Relaxed structures: Mg0.125Zn0.875O/ZnO on ZnO(0001)

Each layer is strained to the substrate's lattice, and an alloy is one quasirandom cell.

A superlattice of the two layers (Mg3O48Zn45), relaxed in r2SCAN:
96
Lattice="6.456 0 0 -3.228 5.5911 0 0 0 31.2512" pbc="T T T"
O 0 1.881 0.661
O 3.228 1.865 0.663
O -1.603 4.656 0.662
O 1.603 4.656 0.662
Zn 1.605 0.93 1.284
Zn 4.851 0.93 1.284
Mg 0 3.731 1.279
Zn 3.228 3.739 1.281
O 0 3.726 3.238
O 1.61 0.93 3.263
O 4.846 0.93 3.263
O 3.228 3.726 3.261
Zn 0 1.872 3.899
Zn 3.228 1.861 3.886
Zn -1.609 4.654 3.891
Zn 1.609 4.654 3.891
O 0 1.86 5.876
O 3.228 1.856 5.862
O -1.614 4.65 5.865
O 1.613 4.65 5.865
Zn 1.619 0.921 6.496
Zn 4.837 0.921 6.496
Zn 0 3.728 6.505
Zn 3.228 3.717 6.497
O 1.604 0.932 8.471
O 4.852 0.932 8.471
O 0 3.708 8.483
O 3.228 3.721 8.471
Zn 3.228 1.847 9.096
Mg 0 1.852 9.088
Zn -1.611 4.661 9.097
Zn 1.611 4.661 9.097
O 0 1.886 11.047
O 3.228 1.865 11.074
O -1.602 4.658 11.074
O 1.602 4.658 11.074
Zn 1.597 0.937 11.693
Zn 4.859 0.936 11.693
Mg 0 3.73 11.695
Zn 3.228 3.741 11.69
O 1.61 0.935 13.67
O 4.846 0.935 13.67
O 0 3.731 13.652
O 3.228 3.732 13.67
Zn 0 1.876 14.306
Zn 3.228 1.866 14.295
Zn -1.61 4.66 14.302
Zn 1.61 4.66 14.302
O 0 1.868 16.279
O 3.228 1.866 16.273
O -1.613 4.662 16.276
O 1.613 4.662 16.276
Zn 1.615 0.935 16.906
Zn 4.841 0.935 16.906
Zn 0 3.732 16.91
Zn 3.228 3.729 16.905
O 1.614 0.933 18.882
O 4.842 0.933 18.882
O 0 3.729 18.885
O 3.228 3.728 18.881
Zn 0 1.864 19.513
Zn 3.228 1.865 19.513
Zn -1.615 4.661 19.513
Zn 1.615 4.661 19.513
O 0 1.864 21.488
O 3.228 1.864 21.488
O -1.614 4.66 21.488
O 1.614 4.66 21.488
Zn 1.614 0.932 22.119
Zn 4.842 0.932 22.119
Zn 0 3.728 22.118
Zn 3.228 3.728 22.119
O 1.614 0.932 24.095
O 4.842 0.932 24.095
O 0 3.728 24.094
O 3.228 3.728 24.095
Zn 0 1.865 24.725
Zn 3.228 1.864 24.724
Zn -1.614 4.66 24.725
Zn 1.614 4.66 24.725
O 0 1.866 26.701
O 3.228 1.865 26.699
O -1.613 4.66 26.701
O 1.613 4.66 26.701
Zn 1.614 0.933 27.329
Zn 4.842 0.933 27.329
Zn 0 3.729 27.334
Zn 3.228 3.728 27.33
O 1.615 0.934 29.304
O 4.841 0.934 29.304
O 0 3.73 29.313
O 3.228 3.728 29.305
Zn 0 1.86 29.938
Zn 3.228 1.865 29.937
Zn -1.619 4.665 29.937
Zn 1.619 4.664 29.937
